Relaxed structures from a DFT study of CHOH adsorbed on Mo/N-terminated β-Mo2N(001)

They can include metastable forms and reference structures, such as a clean host or a free molecule. Learned potentials proposed many of the starting structures, and made any amorphous part.

A slab (CH2Mo72N36O), relaxed in rev-vdW-DF2 with the first 72 atoms held:
112
Lattice="12.0037 0 0 -3.0009 9.0027 0 0 0 25" pbc="T T F"
Mo 1.511 1.5 6
Mo 7.512 1.5 6
Mo -1.49 4.501 6
Mo 4.511 4.501 6
Mo 1.51 7.502 6
Mo 7.512 7.502 6
N 0.01 0 6.094
N 6.012 0 6.094
N 3.011 3.001 6.094
N 9.013 3.001 6.094
N 0.01 6.002 6.094
N 6.012 6.002 6.094
Mo 4.511 1.5 6.188
Mo 10.513 1.5 6.188
Mo 1.511 4.501 6.188
Mo 7.512 4.501 6.188
Mo -1.49 7.502 6.188
Mo 4.511 7.502 6.188
Mo 3.011 0 7.997
Mo 9.013 0 7.997
Mo 0.01 3.001 7.997
Mo 6.012 3.001 7.997
Mo 3.011 6.002 7.997
Mo 9.013 6.002 7.997
N 1.511 1.5 8.091
N 7.512 1.5 8.091
N -1.49 4.501 8.091
N 4.511 4.501 8.091
N 1.51 7.502 8.091
N 7.512 7.502 8.091
Mo 0.01 0 8.185
Mo 6.012 0 8.185
Mo 3.011 3.001 8.185
Mo 9.013 3.001 8.185
Mo 0.01 6.002 8.185
Mo 6.012 6.002 8.185
Mo 4.511 1.5 9.993
Mo 10.513 1.5 9.993
Mo 1.511 4.501 9.993
Mo 7.512 4.501 9.993
Mo -1.49 7.502 9.993
Mo 4.511 7.502 9.993
N 3.011 0 10.088
N 9.013 0 10.088
N 0.01 3.001 10.088
N 6.012 3.001 10.088
N 3.011 6.002 10.088
N 9.013 6.002 10.088
Mo 1.511 1.5 10.182
Mo 7.512 1.5 10.182
Mo -1.49 4.501 10.182
Mo 4.511 4.501 10.182
Mo 1.51 7.502 10.182
Mo 7.512 7.502 10.182
Mo 0.01 0 11.99
Mo 6.012 0 11.99
Mo 3.011 3.001 11.99
Mo 9.013 3.001 11.99
Mo 0.01 6.002 11.99
Mo 6.012 6.002 11.99
N 4.511 1.5 12.084
N 10.513 1.5 12.084
N 1.511 4.501 12.084
N 7.512 4.501 12.084
N -1.49 7.502 12.084
N 4.511 7.502 12.084
Mo 3.011 0 12.178
Mo 9.013 0 12.178
Mo 0.01 3.001 12.178
Mo 6.012 3.001 12.178
Mo 3.011 6.002 12.178
Mo 9.013 6.002 12.178
N 3.024 2.986 14.044
N 11.998 0.006 14.051
N 9.011 3.004 14.054
Mo 4.514 4.488 14.147
N 0.004 6.006 14.084
N 6.012 5.998 14.057
N 3.012 8.996 14.065
Mo 10.437 1.435 14.224
Mo 1.516 1.505 14.15
Mo 7.505 1.501 14.163
Mo -1.498 4.531 14.15
Mo 1.528 4.497 14.23
Mo 1.473 7.51 14.174
Mo 7.485 7.518 14.154
Mo 4.496 1.494 14.267
Mo 7.515 4.499 14.262
Mo -1.491 7.509 14.256
Mo 4.52 7.508 14.269
Mo 3.039 6.036 15.941
Mo 9.003 0.013 15.991
Mo 6.01 3.011 15.982
Mo 9.004 2.979 16.049
Mo 0.041 3.063 16.008
Mo 9.004 6.016 15.986
Mo -2.988 8.995 16.043
Mo -0.004 8.976 15.995
Mo 6.008 0.027 16.061
Mo 2.97 3.043 16.083
Mo 0.155 5.904 16.135
Mo 6.05 6.001 16.055
N 1.512 1.473 16.288
N 7.503 1.505 16.34
N 4.521 4.515 16.289
N 10.43 4.533 16.278
N 1.537 7.527 16.339
N 7.496 7.533 16.333
C 0.766 4.27 17.564
O 2.125 3.861 17.999
H 0.128 4.373 18.465
H 2.6 4.588 18.456

A slab (CH2Mo72N36O), relaxed in rev-vdW-DF2 with the first 72 atoms held:
112
Lattice="12.0037 0 0 -3.0009 9.0027 0 0 0 25" pbc="T T F"
Mo 1.511 1.5 6
Mo 7.512 1.5 6
Mo -1.49 4.501 6
Mo 4.511 4.501 6
Mo 1.51 7.502 6
Mo 7.512 7.502 6
N 0.01 0 6.094
N 6.012 0 6.094
N 3.011 3.001 6.094
N 9.013 3.001 6.094
N 0.01 6.002 6.094
N 6.012 6.002 6.094
Mo 4.511 1.5 6.188
Mo 10.513 1.5 6.188
Mo 1.511 4.501 6.188
Mo 7.512 4.501 6.188
Mo -1.49 7.502 6.188
Mo 4.511 7.502 6.188
Mo 3.011 0 7.997
Mo 9.013 0 7.997
Mo 0.01 3.001 7.997
Mo 6.012 3.001 7.997
Mo 3.011 6.002 7.997
Mo 9.013 6.002 7.997
N 1.511 1.5 8.091
N 7.512 1.5 8.091
N -1.49 4.501 8.091
N 4.511 4.501 8.091
N 1.51 7.502 8.091
N 7.512 7.502 8.091
Mo 0.01 0 8.185
Mo 6.012 0 8.185
Mo 3.011 3.001 8.185
Mo 9.013 3.001 8.185
Mo 0.01 6.002 8.185
Mo 6.012 6.002 8.185
Mo 4.511 1.5 9.993
Mo 10.513 1.5 9.993
Mo 1.511 4.501 9.993
Mo 7.512 4.501 9.993
Mo -1.49 7.502 9.993
Mo 4.511 7.502 9.993
N 3.011 0 10.088
N 9.013 0 10.088
N 0.01 3.001 10.088
N 6.012 3.001 10.088
N 3.011 6.002 10.088
N 9.013 6.002 10.088
Mo 1.511 1.5 10.182
Mo 7.512 1.5 10.182
Mo -1.49 4.501 10.182
Mo 4.511 4.501 10.182
Mo 1.51 7.502 10.182
Mo 7.512 7.502 10.182
Mo 0.01 0 11.99
Mo 6.012 0 11.99
Mo 3.011 3.001 11.99
Mo 9.013 3.001 11.99
Mo 0.01 6.002 11.99
Mo 6.012 6.002 11.99
N 4.511 1.5 12.084
N 10.513 1.5 12.084
N 1.511 4.501 12.084
N 7.512 4.501 12.084
N -1.49 7.502 12.084
N 4.511 7.502 12.084
Mo 3.011 0 12.178
Mo 9.013 0 12.178
Mo 0.01 3.001 12.178
Mo 6.012 3.001 12.178
Mo 3.011 6.002 12.178
Mo 9.013 6.002 12.178
N 6.021 5.986 14.042
N 6.006 0.005 14.081
N 2.994 3.007 14.053
N 9.013 2.991 14.068
N 0.007 6.005 14.054
Mo 1.502 7.531 14.148
Mo 7.511 7.498 14.142
N -2.994 9.001 14.056
Mo 1.486 1.517 14.154
Mo 7.487 1.497 14.186
Mo 1.436 4.441 14.225
Mo -1.495 4.499 14.162
Mo 4.519 4.505 14.153
Mo 4.53 7.503 14.231
Mo 4.508 1.508 14.255
Mo 10.516 1.502 14.273
Mo 7.495 4.492 14.268
Mo -1.486 7.502 14.261
Mo 3 0.015 15.984
Mo 9.029 0.007 15.966
Mo -0.001 3.01 15.989
Mo 3.017 3.007 16.046
Mo 5.995 2.971 15.999
Mo -0.001 5.983 16.049
Mo 9.01 6.003 15.979
Mo 3.041 6.066 16.01
Mo 0.061 0.006 16.052
Mo 9.005 3.035 16.064
Mo 5.985 6.05 16.076
Mo 3.142 8.914 16.131
N 1.503 1.54 16.336
N 7.543 1.523 16.348
N -1.497 4.505 16.342
N 4.526 4.487 16.297
N 1.424 7.534 16.274
N 7.543 7.519 16.272
C 3.754 7.311 17.555
O 5.175 7.077 17.959
H 3.145 7.442 18.472
H 5.194 6.589 18.807

A slab (CH2Mo72N36O), relaxed in rev-vdW-DF2 with the first 72 atoms held:
112
Lattice="12.0037 0 0 -3.0009 9.0027 0 0 0 25" pbc="T T F"
Mo 1.511 1.5 6
Mo 7.512 1.5 6
Mo -1.49 4.501 6
Mo 4.511 4.501 6
Mo 1.51 7.502 6
Mo 7.512 7.502 6
N 0.01 0 6.094
N 6.012 0 6.094
N 3.011 3.001 6.094
N 9.013 3.001 6.094
N 0.01 6.002 6.094
N 6.012 6.002 6.094
Mo 4.511 1.5 6.188
Mo 10.513 1.5 6.188
Mo 1.511 4.501 6.188
Mo 7.512 4.501 6.188
Mo -1.49 7.502 6.188
Mo 4.511 7.502 6.188
Mo 3.011 0 7.997
Mo 9.013 0 7.997
Mo 0.01 3.001 7.997
Mo 6.012 3.001 7.997
Mo 3.011 6.002 7.997
Mo 9.013 6.002 7.997
N 1.511 1.5 8.091
N 7.512 1.5 8.091
N -1.49 4.501 8.091
N 4.511 4.501 8.091
N 1.51 7.502 8.091
N 7.512 7.502 8.091
Mo 0.01 0 8.185
Mo 6.012 0 8.185
Mo 3.011 3.001 8.185
Mo 9.013 3.001 8.185
Mo 0.01 6.002 8.185
Mo 6.012 6.002 8.185
Mo 4.511 1.5 9.993
Mo 10.513 1.5 9.993
Mo 1.511 4.501 9.993
Mo 7.512 4.501 9.993
Mo -1.49 7.502 9.993
Mo 4.511 7.502 9.993
N 3.011 0 10.088
N 9.013 0 10.088
N 0.01 3.001 10.088
N 6.012 3.001 10.088
N 3.011 6.002 10.088
N 9.013 6.002 10.088
Mo 1.511 1.5 10.182
Mo 7.512 1.5 10.182
Mo -1.49 4.501 10.182
Mo 4.511 4.501 10.182
Mo 1.51 7.502 10.182
Mo 7.512 7.502 10.182
Mo 0.01 0 11.99
Mo 6.012 0 11.99
Mo 3.011 3.001 11.99
Mo 9.013 3.001 11.99
Mo 0.01 6.002 11.99
Mo 6.012 6.002 11.99
N 4.511 1.5 12.084
N 10.513 1.5 12.084
N 1.511 4.501 12.084
N 7.512 4.501 12.084
N -1.49 7.502 12.084
N 4.511 7.502 12.084
Mo 3.011 0 12.178
Mo 9.013 0 12.178
Mo 0.01 3.001 12.178
Mo 6.012 3.001 12.178
Mo 3.011 6.002 12.178
Mo 9.013 6.002 12.178
N 3.025 2.994 14.041
N -0.002 0.015 14.053
Mo 1.502 1.517 14.143
N 9.011 3.009 14.066
Mo 4.509 4.495 14.149
N 0.003 6.008 14.08
N 6.018 6.004 14.057
Mo 1.486 7.513 14.143
N 3.019 8.997 14.054
Mo 7.513 1.503 14.16
Mo -1.492 4.531 14.187
Mo 1.506 4.485 14.23
Mo 7.503 7.513 14.159
Mo 4.581 7.57 14.228
Mo 4.504 1.502 14.265
Mo 10.505 1.504 14.273
Mo 7.514 4.508 14.267
Mo -1.482 7.513 14.252
Mo 3.001 0.008 15.982
Mo 6.03 0.018 16.049
Mo 9.007 0.003 15.987
Mo -0.008 2.991 15.968
Mo 6.007 3.009 15.988
Mo 2.952 5.973 16.008
Mo 9.031 6.008 15.992
Mo 9.019 8.949 16.046
Mo 2.954 3.018 16.076
Mo 8.977 3.002 16.062
Mo 0.106 5.872 16.13
Mo 6 6.01 16.051
N 1.473 1.488 16.28
N 7.515 1.499 16.342
N 4.521 4.485 16.291
N 10.479 4.486 16.347
N 7.497 7.496 16.334
N 1.488 7.585 16.269
C 1.711 5.262 17.556
O 1.955 3.842 17.962
H 1.575 5.867 18.474
H 2.468 3.833 18.795

A slab (CH2Mo72N36O), relaxed in rev-vdW-DF2 with the first 72 atoms held:
112
Lattice="12.0037 0 0 -3.0009 9.0027 0 0 0 25" pbc="T T F"
Mo 1.511 1.5 6
Mo 7.512 1.5 6
Mo -1.49 4.501 6
Mo 4.511 4.501 6
Mo 1.51 7.502 6
Mo 7.512 7.502 6
N 0.01 0 6.094
N 6.012 0 6.094
N 3.011 3.001 6.094
N 9.013 3.001 6.094
N 0.01 6.002 6.094
N 6.012 6.002 6.094
Mo 4.511 1.5 6.188
Mo 10.513 1.5 6.188
Mo 1.511 4.501 6.188
Mo 7.512 4.501 6.188
Mo -1.49 7.502 6.188
Mo 4.511 7.502 6.188
Mo 3.011 0 7.997
Mo 9.013 0 7.997
Mo 0.01 3.001 7.997
Mo 6.012 3.001 7.997
Mo 3.011 6.002 7.997
Mo 9.013 6.002 7.997
N 1.511 1.5 8.091
N 7.512 1.5 8.091
N -1.49 4.501 8.091
N 4.511 4.501 8.091
N 1.51 7.502 8.091
N 7.512 7.502 8.091
Mo 0.01 0 8.185
Mo 6.012 0 8.185
Mo 3.011 3.001 8.185
Mo 9.013 3.001 8.185
Mo 0.01 6.002 8.185
Mo 6.012 6.002 8.185
Mo 4.511 1.5 9.993
Mo 10.513 1.5 9.993
Mo 1.511 4.501 9.993
Mo 7.512 4.501 9.993
Mo -1.49 7.502 9.993
Mo 4.511 7.502 9.993
N 3.011 0 10.088
N 9.013 0 10.088
N 0.01 3.001 10.088
N 6.012 3.001 10.088
N 3.011 6.002 10.088
N 9.013 6.002 10.088
Mo 1.511 1.5 10.182
Mo 7.512 1.5 10.182
Mo -1.49 4.501 10.182
Mo 4.511 4.501 10.182
Mo 1.51 7.502 10.182
Mo 7.512 7.502 10.182
Mo 0.01 0 11.99
Mo 6.012 0 11.99
Mo 3.011 3.001 11.99
Mo 9.013 3.001 11.99
Mo 0.01 6.002 11.99
Mo 6.012 6.002 11.99
N 4.511 1.5 12.084
N 10.513 1.5 12.084
N 1.511 4.501 12.084
N 7.512 4.501 12.084
N -1.49 7.502 12.084
N 4.511 7.502 12.084
Mo 3.011 0 12.178
Mo 9.013 0 12.178
Mo 0.01 3.001 12.178
Mo 6.012 3.001 12.178
Mo 3.011 6.002 12.178
Mo 9.013 6.002 12.178
N 11.996 0.015 14.048
N 3.026 8.971 14.047
Mo 7.53 1.487 14.147
N 3.02 2.986 14.081
N 9.011 3.005 14.058
N -0.003 6.008 14.079
N 6.003 5.994 14.057
Mo 1.502 1.523 14.156
Mo 4.519 1.472 14.246
Mo 10.46 1.459 14.245
Mo -1.481 4.5 14.171
Mo 1.472 4.466 14.17
Mo 4.507 4.492 14.176
Mo -1.497 7.528 14.247
Mo 1.506 7.49 14.167
Mo 7.499 7.514 14.153
Mo 7.508 4.501 14.272
Mo 4.555 7.53 14.264
Mo 2.995 0.002 15.994
Mo 9.023 0.007 15.985
Mo 5.99 0.054 16.043
Mo 6.013 2.974 15.992
Mo 9.028 6.021 15.986
Mo -2.982 8.993 16.046
Mo 9.006 3.005 16.057
Mo 0.089 3.09 16.071
Mo 2.918 3.147 16.082
Mo 0.147 5.908 16.08
Mo 6.066 5.989 16.056
Mo 2.978 5.964 16.184
N 1.514 1.477 16.309
N 7.537 1.486 16.335
N 4.607 4.477 16.312
N 10.467 4.526 16.316
N 7.512 7.521 16.339
N 1.5 7.576 16.314
C 1.499 4.494 17.055
O 3.499 6.427 18.043
H 1.514 4.483 18.172
H 2.795 6.842 18.576

A slab (CH2Mo72N36O), relaxed in rev-vdW-DF2 with the first 72 atoms held:
112
Lattice="12.0037 0 0 -3.0009 9.0027 0 0 0 25" pbc="T T F"
Mo 1.511 1.5 6
Mo 7.512 1.5 6
Mo -1.49 4.501 6
Mo 4.511 4.501 6
Mo 1.51 7.502 6
Mo 7.512 7.502 6
N 0.01 0 6.094
N 6.012 0 6.094
N 3.011 3.001 6.094
N 9.013 3.001 6.094
N 0.01 6.002 6.094
N 6.012 6.002 6.094
Mo 4.511 1.5 6.188
Mo 10.513 1.5 6.188
Mo 1.511 4.501 6.188
Mo 7.512 4.501 6.188
Mo -1.49 7.502 6.188
Mo 4.511 7.502 6.188
Mo 3.011 0 7.997
Mo 9.013 0 7.997
Mo 0.01 3.001 7.997
Mo 6.012 3.001 7.997
Mo 3.011 6.002 7.997
Mo 9.013 6.002 7.997
N 1.511 1.5 8.091
N 7.512 1.5 8.091
N -1.49 4.501 8.091
N 4.511 4.501 8.091
N 1.51 7.502 8.091
N 7.512 7.502 8.091
Mo 0.01 0 8.185
Mo 6.012 0 8.185
Mo 3.011 3.001 8.185
Mo 9.013 3.001 8.185
Mo 0.01 6.002 8.185
Mo 6.012 6.002 8.185
Mo 4.511 1.5 9.993
Mo 10.513 1.5 9.993
Mo 1.511 4.501 9.993
Mo 7.512 4.501 9.993
Mo -1.49 7.502 9.993
Mo 4.511 7.502 9.993
N 3.011 0 10.088
N 9.013 0 10.088
N 0.01 3.001 10.088
N 6.012 3.001 10.088
N 3.011 6.002 10.088
N 9.013 6.002 10.088
Mo 1.511 1.5 10.182
Mo 7.512 1.5 10.182
Mo -1.49 4.501 10.182
Mo 4.511 4.501 10.182
Mo 1.51 7.502 10.182
Mo 7.512 7.502 10.182
Mo 0.01 0 11.99
Mo 6.012 0 11.99
Mo 3.011 3.001 11.99
Mo 9.013 3.001 11.99
Mo 0.01 6.002 11.99
Mo 6.012 6.002 11.99
N 4.511 1.5 12.084
N 10.513 1.5 12.084
N 1.511 4.501 12.084
N 7.512 4.501 12.084
N -1.49 7.502 12.084
N 4.511 7.502 12.084
Mo 3.011 0 12.178
Mo 9.013 0 12.178
Mo 0.01 3.001 12.178
Mo 6.012 3.001 12.178
Mo 3.011 6.002 12.178
Mo 9.013 6.002 12.178
N 0.006 6.011 14.05
N 6.017 6.003 14.05
N 0.014 0.009 14.072
Mo 7.54 1.478 14.15
N 3.016 3.003 14.058
N 9.017 3.002 14.058
Mo 4.514 4.49 14.112
N 3.021 8.996 14.057
Mo 1.545 1.509 14.186
Mo -1.491 4.493 14.159
Mo 1.492 4.501 14.237
Mo 1.522 7.497 14.162
Mo 4.559 7.541 14.241
Mo 7.516 7.495 14.166
Mo 4.514 1.487 14.257
Mo 10.512 1.502 14.272
Mo 7.499 4.496 14.261
Mo -1.483 7.521 14.263
Mo 3.024 0.012 15.996
Mo 0.002 3.016 15.977
Mo 6.033 2.979 15.966
Mo -0.022 6.041 16.036
Mo 9.013 6.001 15.981
Mo 3.005 8.993 16.05
Mo 6.02 8.999 15.988
Mo 8.979 3.018 16.055
Mo 2.879 3.064 16.132
Mo 2.944 5.895 16.079
Mo 6.027 6.041 16.051
Mo 9.001 8.991 16.068
N 4.589 4.468 16.214
N 1.476 1.472 16.341
N 7.53 1.472 16.328
N -1.496 4.503 16.323
N 1.5 7.518 16.329
N 7.526 7.504 16.349
C 2.267 4.635 17.63
H 1.301 4.616 18.165
O 3.07 3.612 18.301
H 3.997 3.934 18.325
